Relaxed surfaces of Co2TaSn (Fm-3m)

Miller indices refer to the conventional cell with roughly a = 6.1 Å. A slab's termination, or an adsorbate's site, needn't be the most stable one. Unless it was free, the lattice is the bulk crystal's, which may come from another functional.

A (110) slab (8 Co, 4 Sn and 4 Ta atoms, net moment 6.3 μB), relaxed in RPBE with the first 8 atoms held:
16
Lattice="4.3879 0 0 0 6.2055 0 0 0 21.4819" pbc="T T F"
Sn 0 3.103 5.899
Ta 0 0 6.293
Co 2.194 1.531 6.377
Co 2.194 4.674 6.377
Sn 2.194 0 8.394
Co 0 1.551 8.394
Ta 2.194 3.103 8.394
Co 0 4.654 8.394
Sn 0 3.103 10.53
Ta 0 0 10.679
Co 2.194 1.516 10.667
Co 2.194 4.689 10.667
Co 0 1.61 12.62
Co 0 4.596 12.62
Ta 2.194 3.103 12.708
Sn 2.194 0 13.134

A (110) slab with O added as an adsorbate (16 Co, 1 O, 8 Sn and 8 Ta atoms, net moment 11.9 μB), relaxed in RPBE with the first 16 atoms held:
33
Lattice="4.3879 6.2055 0 -4.3879 6.2055 0 0 0 21.4819" pbc="T T F"
Sn 0 3.103 5.899
Sn 0 9.308 5.899
Ta 0 0 6.293
Ta 0 6.205 6.293
Co -2.194 4.674 6.377
Co 2.194 4.674 6.377
Co -2.194 7.737 6.377
Co 2.194 7.737 6.377
Co 0 1.551 8.394
Ta -2.194 3.103 8.394
Ta 2.194 3.103 8.394
Co 0 4.654 8.394
Sn -2.194 6.205 8.394
Sn 2.194 6.205 8.394
Co 0 7.757 8.394
Co 0 10.86 8.394
Sn 0 3.103 10.508
Ta 0 6.274 10.645
Sn 0 9.308 10.589
Ta 0 12.343 10.645
Co -2.168 4.649 10.701
Co 2.168 4.649 10.701
Co -2.22 7.762 10.701
Co 2.22 7.762 10.701
Co 0 1.348 12.527
Co 0 4.857 12.527
Co 0 7.872 12.686
Co 0 10.745 12.686
Ta -1.954 3.103 12.805
Ta 1.954 3.103 12.805
Sn -2.194 6.206 13.08
Sn 2.194 6.206 13.08
O 0 3.103 13.682

A (110) slab with O added as an adsorbate (16 Co, 1 O, 8 Sn and 8 Ta atoms, net moment 12 μB), relaxed in RPBE with the first 16 atoms held:
33
Lattice="4.3879 6.2055 0 -4.3879 6.2055 0 0 0 21.4819" pbc="T T F"
Sn 0 3.103 5.899
Sn 0 9.308 5.899
Ta 0 0 6.293
Ta 0 6.205 6.293
Co -2.194 4.674 6.377
Co 2.194 4.674 6.377
Co -2.194 7.737 6.377
Co 2.194 7.737 6.377
Co 0 1.551 8.394
Ta -2.194 3.103 8.394
Ta 2.194 3.103 8.394
Co 0 4.654 8.394
Sn -2.194 6.205 8.394
Sn 2.194 6.205 8.394
Co 0 7.757 8.394
Co 0 10.86 8.394
Sn 0.079 3.103 10.57
Co -2.194 4.623 10.64
Co 2.194 4.765 10.594
Co -2.194 7.647 10.591
Co 2.194 7.788 10.64
Sn -0.079 9.309 10.57
Ta 0 0.001 10.663
Ta 0 6.206 10.663
Co -0.004 1.554 12.609
Co -0.005 4.653 12.608
Co 0.004 7.759 12.609
Co 0.005 10.859 12.608
Ta -2.194 3.103 12.677
Sn -2.194 6.176 13.046
Sn 2.194 6.238 13.046
Ta 2.194 3.105 13.155
O 2.194 3.12 14.903

A (110) slab (16 Co, 8 Sn and 8 Ta atoms, net moment 12.9 μB), relaxed in RPBE with the first 16 atoms held:
32
Lattice="4.3879 6.2055 0 -4.3879 6.2055 0 0 0 21.4819" pbc="T T F"
Sn 0 3.103 5.899
Sn 0 9.308 5.899
Ta 0 0 6.293
Ta 0 6.205 6.293
Co -2.194 4.674 6.377
Co 2.194 4.674 6.377
Co -2.194 7.737 6.377
Co 2.194 7.737 6.377
Co 0 1.551 8.394
Ta -2.194 3.103 8.394
Ta 2.194 3.103 8.394
Co 0 4.654 8.394
Sn -2.194 6.205 8.394
Sn 2.194 6.205 8.394
Co 0 7.757 8.394
Co 0 10.86 8.394
Sn 0 3.103 10.533
Sn 0 9.308 10.532
Ta 0 0 10.682
Co -2.194 4.694 10.673
Co 2.194 4.694 10.673
Ta 0 6.206 10.682
Co -2.194 7.717 10.674
Co 2.194 7.717 10.674
Co 0 1.61 12.627
Co 0 4.595 12.627
Co 0 7.818 12.626
Co 0 10.798 12.626
Ta -2.194 3.103 12.712
Ta 2.194 3.103 12.712
Sn -2.194 6.205 13.135
Sn 2.194 6.205 13.135
